Relaxed crystal structures

V3As4O15 (Cm), relaxed in r2SCAN+U:
{"group": "Cm", "cell": {"a": 10.407, "b": 11.828, "c": 5.198, "beta": 115.03}, "sites": [["V", "2a", 0.034, 0, 0.934], ["V", "4b", 0.0194, 0.2704, 0.0332], ["As", "4b", 0.3263, 0.1328, 0.378], ["As", "4b", 0.713, 0.1327, 0.6862], ["O", "2a", 0.0749, 0, 0.6769], ["O", "4b", 0.1453, 0.1248, 0.1991], ["O", "4b", 0.8943, 0.126, 0.8589], ["O", "4b", 0.1715, 0.354, 0.3406], ["O", "4b", 0.8672, 0.3532, 0.7229], ["O", "4b", 0.1359, 0.275, 0.8099], ["O", "4b", 0.9052, 0.2741, 0.2586], ["O", "2a", 0.3795, 0, 0.3083], ["O", "2a", 0.6614, 0, 0.7584]]}

Li3V6O13 (Cm), relaxed in r2SCAN+U:
{"group": "Cm", "cell": {"a": 12.092, "b": 3.85, "c": 10.218, "beta": 99.64}, "sites": [["Li", "2a", 0, 0, 0], ["Li", "2a", 0.0647, 0, 0.3793], ["Li", "2a", 0.337, 0, 0.0054], ["V", "2a", 0.4843, 0, 0.8112], ["V", "2a", 0.5555, 0, 0.2013], ["V", "2a", 0.6233, 0, 0.5684], ["V", "2a", 0.7887, 0, 0.8138], ["V", "2a", 0.85, 0, 0.2], ["V", "2a", 0.9241, 0, 0.5602], ["O", "2a", 0.0263, 0, 0.188], ["O", "2a", 0.0851, 0, 0.5676], ["O", "2a", 0.3252, 0, 0.8124], ["O", "2a", 0.387, 0, 0.1898], ["O", "2a", 0.4579, 0, 0.6064], ["O", "2a", 0.5236, 0, 0.9829], ["O", "2a", 0.5903, 0, 0.3842], ["O", "2a", 0.6428, 0, 0.7759], ["O", "2a", 0.7113, 0, 0.1929], ["O", "2a", 0.7714, 0, 0.6054], ["O", "2a", 0.8328, 0, 0.9941], ["O", "2a", 0.8904, 0, 0.3942], ["O", "2a", 0.9565, 0, 0.7856]]}

V3As4O15 (P1), relaxed in r2SCAN+U:
{"group": "P1", "cell": {"a": 5.49, "b": 6.841, "c": 8.687, "alpha": 110.87, "beta": 90.58, "gamma": 91.23}, "sites": [["V", "1a", 0.048, 0.967, 0.992], ["V", "1a", 0.7082, 0.8281, 0.2393], ["V", "1a", 0.2171, 0.2216, 0.7782], ["As", "1a", 0.2555, 0.1496, 0.3537], ["As", "1a", 0.6953, 0.8991, 0.6603], ["As", "1a", 0.1767, 0.4885, 0.1988], ["As", "1a", 0.7168, 0.5567, 0.8178], ["O", "1a", 0.2545, 0.8047, 0.9419], ["O", "1a", 1.0134, 0.0216, 0.2293], ["O", "1a", 0.9483, 1.0023, 0.7809], ["O", "1a", 0.1873, 0.2592, 0.0318], ["O", "1a", 0.7594, 0.7821, 0.9862], ["O", "1a", 0.2148, 0.4096, 0.3694], ["O", "1a", 0.6831, 0.6376, 0.6484], ["O", "1a", 0.2375, 0.1318, 0.5352], ["O", "1a", 0.7451, 0.9093, 0.4767], ["O", "1a", 0.5201, 1.0777, 0.2592], ["O", "1a", 0.4524, 0.0073, 0.7634], ["O", "1a", 0.3893, 0.6681, 0.2178], ["O", "1a", 0.4705, 0.4326, 0.8432], ["O", "1a", -0.1064, 0.5723, 0.2035], ["O", "1a", 0.9617, 0.4141, 0.7764]]}

V7O15 (P1), relaxed in r2SCAN+U:
{"group": "P1", "cell": {"a": 5.511, "b": 6.994, "c": 8.817, "alpha": 111.84, "beta": 89.69, "gamma": 91.32}, "sites": [["V", "1a", 0.048, 0.967, 0.992], ["V", "1a", 0.7318, 0.8323, 0.2319], ["V", "1a", 0.2077, 0.2097, 0.7817], ["V", "1a", 0.2449, 0.1662, 0.3624], ["V", "1a", 0.7053, 0.8771, 0.6529], ["V", "1a", 0.2247, 0.4874, 0.1949], ["V", "1a", 0.7102, 0.5502, 0.8195], ["O", "1a", 0.2603, 0.8105, 0.9438], ["O", "1a", 0.0031, 0.0369, 0.231], ["O", "1a", 0.9573, -0.0051, 0.781], ["O", "1a", 0.1919, 0.2486, 0.0295], ["O", "1a", 0.7617, 0.7842, 0.9874], ["O", "1a", 0.2405, 0.425, 0.3716], ["O", "1a", 0.6944, 0.6194, 0.6456], ["O", "1a", 0.2031, 0.1576, 0.5444], ["O", "1a", 0.7428, 0.8818, 0.4685], ["O", "1a", 0.5055, 0.0551, 0.2777], ["O", "1a", 0.4552, 0.0011, 0.7394], ["O", "1a", 0.4781, 0.6202, 0.1894], ["O", "1a", 0.4586, 0.4171, 0.8269], ["O", "1a", 0.9818, 0.6295, 0.206], ["O", "1a", 0.9474, 0.4006, 0.8051]]}

V7O15 (P1), relaxed in HSE06:
{"group": "P1", "cell": {"a": 5.51, "b": 7.025, "c": 8.819, "alpha": 111.72, "beta": 89.67, "gamma": 91.42}, "sites": [["V", "1a", 0.048, 0.967, 0.992], ["V", "1a", 0.7387, 0.8256, 0.2318], ["V", "1a", 0.2112, 0.2083, 0.7817], ["V", "1a", 0.2489, 0.1589, 0.3616], ["V", "1a", 0.7078, 0.8759, 0.653], ["V", "1a", 0.2309, 0.481, 0.193], ["V", "1a", 0.716, 0.5486, 0.8202], ["O", "1a", 0.2622, 0.818, 0.9437], ["O", "1a", 0.0086, 0.0338, 0.2311], ["O", "1a", 0.9524, 0.9949, 0.7824], ["O", "1a", 0.193, 0.2478, 0.024], ["O", "1a", 0.769, 0.7773, 0.9915], ["O", "1a", 0.2506, 0.4122, 0.3648], ["O", "1a", 0.6956, 0.6228, 0.651], ["O", "1a", 0.2046, 0.1595, 0.5447], ["O", "1a", 0.7508, 0.8726, 0.4683], ["O", "1a", 0.5052, 0.0445, 0.2819], ["O", "1a", 0.4572, -0.002, 0.7312], ["O", "1a", 0.4817, 0.6099, 0.1881], ["O", "1a", 0.4681, 0.418, 0.8276], ["O", "1a", 0.9922, 0.6239, 0.2091], ["O", "1a", 0.9509, 0.4008, 0.8011]]}

V7O15 (Cm), relaxed in r2SCAN+U:
{"group": "Cm", "cell": {"a": 10.538, "b": 12.04, "c": 5.204, "beta": 114.04}, "sites": [["V", "2a", 0.034, 0, 0.934], ["V", "4b", 0.0173, 0.2567, 0.0289], ["V", "4b", 0.325, 0.1333, 0.3777], ["V", "4b", 0.7105, 0.133, 0.6768], ["O", "2a", 0.0815, 0, 0.6841], ["O", "4b", 0.1415, 0.1229, 0.1953], ["O", "4b", 0.8945, 0.1221, 0.8497], ["O", "4b", 0.1571, 0.3437, 0.3283], ["O", "4b", 0.8762, 0.3409, 0.7242], ["O", "4b", 0.1355, 0.2774, 0.8096], ["O", "4b", 0.8999, 0.2762, 0.2456], ["O", "2a", 0.3823, 0, 0.3331], ["O", "2a", 0.6542, 0, 0.7259]]}

V7O15 (P1), relaxed in r2SCAN:
{"group": "P1", "cell": {"a": 5.491, "b": 6.971, "c": 8.76, "alpha": 111.65, "beta": 89.37, "gamma": 91.02}, "sites": [["V", "1a", 0.048, 0.967, 0.992], ["V", "1a", 0.7329, 0.8318, 0.2318], ["V", "1a", 0.2059, 0.2088, 0.7824], ["V", "1a", 0.241, 0.1653, 0.3639], ["V", "1a", 0.7063, 0.8739, 0.6508], ["V", "1a", 0.2287, 0.486, 0.1937], ["V", "1a", 0.7069, 0.5489, 0.8228], ["O", "1a", 0.2614, 0.8092, 0.9429], ["O", "1a", 0, 0.0398, 0.2317], ["O", "1a", 0.9545, 0.9935, 0.781], ["O", "1a", 0.1947, 0.2451, 0.0274], ["O", "1a", 0.7618, 0.7854, 0.9921], ["O", "1a", 0.2443, 0.4244, 0.3718], ["O", "1a", 0.6953, 0.6176, 0.6472], ["O", "1a", 0.197, 0.158, 0.5481], ["O", "1a", 0.7475, 0.8773, 0.4631], ["O", "1a", 0.5014, 0.0435, 0.2794], ["O", "1a", 0.4532, 0.0004, 0.7342], ["O", "1a", 0.4838, 0.6155, 0.1867], ["O", "1a", 0.4546, 0.4129, 0.8267], ["O", "1a", 0.984, 0.6297, 0.2039], ["O", "1a", 0.946, 0.3982, 0.8098]]}

V7O15 (C2/m), relaxed in r2SCAN+U:
{"group": "C2/m", "cell": {"a": 11.901, "b": 3.682, "c": 23.838, "beta": 98.23}, "sites": [["V", "4i", 0.8407, 0, -0.003], ["V", "4i", 0.919, 0, 0.1481], ["V", "4i", 0.2169, 0, 0.1532], ["V", "4i", 0.0796, 0, 0.2684], ["V", "4i", 0.7811, 0, 0.2668], ["V", "4i", 0.1239, 0, 0.429], ["V", "4i", 0.8247, 0, 0.42], ["O", "4i", 0.676, 0, -0.0009], ["O", "4i", 0.3832, 0, 0.1562], ["O", "4i", 0.7563, 0, 0.1688], ["O", "4i", 0.9093, 0, 0.0775], ["O", "4i", 0.1772, 0, 0.0827], ["O", "4i", 0.0623, 0, 0.1699], ["O", "4i", 0.6143, 0, 0.2572], ["O", "4i", 0.2438, 0, 0.2462], ["O", "4i", 0.0975, 0, 0.3367], ["O", "4i", 0.811, 0, 0.3362], ["O", "4i", 0.9339, 0, 0.2469], ["O", "4i", 0.2958, 0, 0.4179], ["O", "4i", 0.656, 0, 0.4186], ["O", "4i", 0.9793, 0, 0.4215], ["O", "4i", 0.1541, 0, 0.4999]]}

V7O15 (P-1), relaxed in r2SCAN+U:
{"group": "P-1", "cell": {"a": 5.512, "b": 6.995, "c": 17.632, "alpha": 111.84, "beta": 89.67, "gamma": 91.35}, "sites": [["V", "2i", 0.0754, 0.9479, 0.2431], ["V", "2i", 0.7586, 0.8124, 0.3622], ["V", "2i", 0.2341, 0.1895, 0.1371], ["V", "2i", 0.2737, 0.1463, 0.4282], ["V", "2i", 0.7331, 0.8575, 0.0735], ["V", "2i", 0.2512, 0.4679, 0.3444], ["V", "2i", 0.7366, 0.5303, 0.1565], ["O", "2i", 0.2881, 0.792, 0.2191], ["O", "2i", 0.0309, 0.018, 0.3628], ["O", "2i", 0.9842, 0.9756, 0.1378], ["O", "2i", 0.2179, 0.2301, 0.2615], ["O", "2i", 0.7895, 0.7643, 0.2407], ["O", "2i", 0.2692, 0.4049, 0.4328], ["O", "2i", 0.7223, 0.5995, 0.0696], ["O", "2i", 0.2241, 0.1389, 0.0184], ["O", "2i", 0.7623, 0.8642, 0.4806], ["O", "2i", 0.5324, 0.0355, 0.3846], ["O", "2i", 0.4815, 0.9815, 0.1158], ["O", "2i", 0.5039, 0.6003, 0.341], ["O", "2i", 0.4844, 0.3974, 0.1598], ["O", "2i", 0.008, 0.6106, 0.3509], ["O", "2i", 0.9732, 0.3807, 0.1497]]}
